Relaxed surfaces of Na2AsSe2S (C2/m)

Miller indices refer to the conventional cell with roughly a = 7.1 Å, b = 12.1 Å, c = 8.1 Å, beta = 106.5°. A slab's termination, or an adsorbate's site, needn't be the most stable one. Unless it was free, the lattice is the bulk crystal's, which may come from another functional.

A (110) slab (4 As, 8 Na, 4 S and 8 Se atoms), relaxed in r2SCAN+rVV10 with the first 8 atoms held:
24
Lattice="6.8483 0 0 -1.195 7.8217 0 0 0 25.1644" pbc="T T F"
Na 2.809 4.431 10.692
S 4.988 6.332 10.973
Na 1.629 0.249 11.678
Se 4.01 2.037 12.045
Se 1.643 5.784 13.119
Na 4.025 7.573 13.486
S 0.665 1.49 14.191
Na 2.844 3.39 14.473
Se 5.077 7.258 7.364
Na 1.787 1.211 7.95
S 4.019 3.049 8.493
Na -0.668 4.924 8.745
Se 1.759 6.775 9.258
As 3.985 7.382 9.359
As 5.085 1.973 10.022
Se 0.46 2.579 10.12
Se 5.193 5.243 15.045
As 0.568 5.848 15.143
As 1.668 0.44 15.806
Se 3.894 1.047 15.907
Na 6.321 2.898 16.419
S 1.634 4.772 16.671
Na 3.866 6.61 17.214
Se 0.577 0.563 17.801

A (010) slab (4 As, 8 Na, 4 S and 8 Se atoms), relaxed in r2SCAN+rVV10 with the first 8 atoms held:
24
Lattice="6.8324 0 0 -2.3956 7.5411 0 0 0 24.7643" pbc="T T F"
Na 3.416 0 11.294
Se 1.083 1.822 11.346
Se 3.354 5.719 11.346
Na -1.198 3.771 11.419
Na 2.218 3.771 13.345
Se 4.499 1.822 13.418
Se -0.062 5.719 13.418
Na 0 0 13.471
Se 1.085 1.897 7.461
Na -1.198 3.771 7.548
Se 3.352 5.644 7.461
Na 3.416 0 7.786
As 0.036 1.249 9.381
S 4.776 1.86 9.415
S -0.34 5.681 9.415
As 4.401 6.292 9.381
S 1.36 1.86 15.349
S 3.077 5.681 15.349
As 3.452 1.249 15.383
As 0.985 6.292 15.383
Na 0 0 16.978
Na 2.218 3.771 17.216
Se 4.501 1.897 17.303
Se -0.064 5.644 17.303

A (131) slab (8 As, 16 Na, 8 S and 16 Se atoms), relaxed in r2SCAN+rVV10 with the first 24 atoms held:
48
Lattice="9.6508 0 0 -4.7341 10.8558 0 0 0 24.8749" pbc="T T F"
As 4.303 7.355 10.329
Na 8.495 0.523 10.905
Se -0.011 3.254 10.899
S 4.042 5.283 10.893
Na 1.226 5.986 10.997
Se -1.647 6.899 10.968
Se 2.552 8.678 10.988
Na -0.32 9.59 10.959
Se 5.651 1.467 11.057
Na 6.795 4.197 11.051
S -3.137 10.293 11.063
As -3.398 8.222 11.627
As 5.026 1.22 13.248
Na 4.483 5.244 13.824
Se 5.628 7.975 13.818
S 0.03 10.004 13.812
Se 8.727 0.763 13.887
Se 3.274 2.543 13.907
Na 0.402 3.455 13.878
Na -2.786 10.707 13.916
S 7.237 4.158 13.982
Se 1.639 6.188 13.976
Na 2.783 8.918 13.97
As 6.975 2.087 14.546
As 8.15 2.657 7.139
Se 2.895 0.38 7.238
Se 2.233 2.618 7.233
Se 6.467 4.072 7.979
S 7.801 0.742 8.141
Na 3.643 4.986 8.058
Na -1.893 6.571 8.087
Se 4.865 7.575 8.11
Na 5.177 1.553 8.196
S 0.836 5.588 8.163
Na -4.218 10.321 8.244
As 0.351 3.526 8.621
As 1.277 5.916 16.254
Na 1.111 9.976 16.631
S 0.791 3.854 16.712
Na 6.101 7.888 16.679
S 3.478 8.699 16.734
Se 6.413 1.867 16.765
Na 3.521 2.87 16.788
Na 7.635 4.456 16.817
Se 4.811 5.37 16.896
Se -0.605 6.824 17.642
Se -1.268 9.061 17.637
As 3.128 6.785 17.736

A (33-1) slab (12 As, 24 Na, 12 S and 24 Se atoms), relaxed in r2SCAN+rVV10 with the first 44 atoms held:
72
Lattice="6.8483 0 0 -0.1767 22.6254 0 0 0 28.7347" pbc="T T F"
Na 4.025 7.556 11.357
Na 1.649 11.326 11.394
Se 3.948 13.275 11.407
As 6.167 13.848 11.398
As 6.158 16.346 11.416
Se 1.529 16.919 11.406
Na 3.828 18.868 11.42
Na 1.629 0.013 11.456
Se 1.643 5.733 11.454
S 6.319 9.416 11.601
S 0.353 13.209 13.186
Se 5.028 16.893 13.334
Na 5.043 22.613 13.331
Na 2.844 3.758 13.368
Se 5.143 5.706 13.381
As 0.514 6.28 13.371
As 0.505 8.777 13.39
Se 2.724 9.35 13.38
Na 5.023 11.299 13.393
Na 2.647 15.07 13.43
Se 2.662 20.789 13.427
S 0.665 1.848 13.575
S 1.548 5.64 15.16
Se 6.223 9.324 15.307
Na 6.238 15.044 15.305
Na 3.862 18.815 15.341
As 1.532 21.336 15.345
As 1.7 1.209 15.363
Se 3.919 1.782 15.354
Na 6.218 3.731 15.367
Na 3.842 7.501 15.404
Se 3.857 13.221 15.401
Se 6.161 20.763 15.355
S 1.684 16.905 15.548
S 2.566 20.697 17.134
Se 0.57 1.756 17.281
Na 0.584 7.476 17.278
Na 5.057 11.246 17.315
Se 0.508 13.195 17.328
As 2.727 13.768 17.319
As 2.718 16.265 17.337
Se 4.937 16.839 17.327
Na 0.388 18.787 17.341
Na 4.86 22.558 17.377
Se 5.9 20.672 7.446
Na 1.465 22.452 7.523
S 3.665 1.933 7.792
Se 0.317 1.748 9.131
As 4.876 21.393 9.349
As 4.943 1.274 9.369
Na 0.324 18.894 9.421
Se 0.423 13.214 9.499
Se 2.662 20.742 9.505
Na 2.798 15.11 9.555
S 5.103 16.983 9.653
Na 2.375 3.473 9.764
S 5.942 20.826 11.161
Se 4.059 1.806 11.438
Se 5.002 5.683 17.296
S 2.943 9.287 17.574
Na 6.686 4.015 18.971
S 3.782 13.131 19.082
Se 6.223 9.372 19.23
Na 6.086 15.003 19.179
Se 1.613 16.9 19.236
Na 1.712 11.22 19.313
As 4.118 6.214 19.366
As 4.009 8.721 19.386
Se 1.897 5.74 19.604
S 5.396 5.555 20.943
Na 0.571 7.661 21.211
Se 2.985 9.441 21.289

A (001) slab (8 As, 16 Na, 8 S and 16 Se atoms), relaxed in r2SCAN+rVV10:
48
Lattice="6.8483 0 0 -0.0318 11.8432 0 0 0 29.9022" pbc="T T F"
Na 3.197 0.833 7.836
Na 1.955 6.881 8.087
Se 3.966 3.166 9.206
S 0.902 1.066 9.333
Se 0.446 4.777 9.345
Se 0.513 9.061 9.328
Se 3.726 10.414 9.336
S 4.315 6.767 9.459
As 1.768 2.975 9.884
As 5.155 8.701 9.894
Na 5.298 0.857 10.887
Na 1.81 6.809 11.241
Na 5.141 4.846 11.424
Na 1.655 10.879 11.422
As 1.808 2.926 12.387
As 5.153 8.826 12.402
Se 3.164 1.146 12.922
Se 6.457 2.661 13.009
S 6.084 10.691 12.991
S 2.702 4.782 13.06
Se 6.397 7.008 13.062
Se 2.961 8.72 13.078
Na 0.518 4.859 14.94
Na 3.968 10.844 14.923
Na 4.085 3.139 14.962
Na 0.604 8.997 14.98
Se 5.054 0.989 16.84
S 1.901 3.216 16.843
Se 1.61 11.121 16.824
Se 4.995 5.337 16.894
S 5.336 9.15 16.912
Se 1.439 6.851 16.98
As 2.795 5.072 17.515
As 6.267 11.015 17.5
Na 6.31 3.152 18.479
Na 2.916 8.962 18.48
Na 2.794 1.188 18.661
Na 6.153 7.141 19.015
As 2.835 5.023 20.018
As 6.265 11.14 20.008
S 0.288 1.231 20.443
Se 4.157 3.221 20.557
S 3.702 6.932 20.569
Se 0.846 9.427 20.566
Se 4.058 10.78 20.574
Se 0.637 4.832 20.697
Na 2.649 1.117 21.816
Na 1.407 7.165 22.066

A (110) slab (6 As, 12 Na, 6 S and 12 Se atoms), relaxed in r2SCAN+rVV10 with the first 16 atoms held:
36
Lattice="6.8483 0 0 -1.195 7.8217 0 0 0 30.8736" pbc="T T F"
Na 1.629 0.249 11.678
Se 4.01 2.037 12.045
Se 1.643 5.784 13.119
Na 4.025 7.573 13.486
S 0.665 1.49 14.191
Na 2.844 3.39 14.473
Se 5.143 5.273 14.977
As 0.514 5.83 15.113
As 1.7 0.42 15.761
Se 3.919 0.977 15.896
Na 6.218 2.86 16.401
S 1.548 4.76 16.682
Na 3.842 6.499 17.388
Se 0.57 0.466 17.754
Se 5.052 4.212 18.828
Na 0.584 6.001 19.195
Se 5.067 7.298 7.338
Na 1.781 1.233 7.958
S 4.006 3.084 8.498
Na -0.673 4.954 8.727
Se 1.759 6.79 9.259
As 3.98 7.416 9.335
As 5.079 2 10.015
Se 0.452 2.609 10.121
Na 2.83 4.443 10.732
S 4.999 6.387 10.948
S 2.868 7.684 19.926
Na 6.231 1.807 20.141
Se 1.761 3.641 20.752
As 3.983 4.25 20.859
As 3.887 6.656 21.539
Se -0.741 7.282 21.614
Na 2.886 1.296 22.146
S 5.055 3.166 22.376
Na 0.432 5.016 22.916
Se 2.8 6.774 23.535
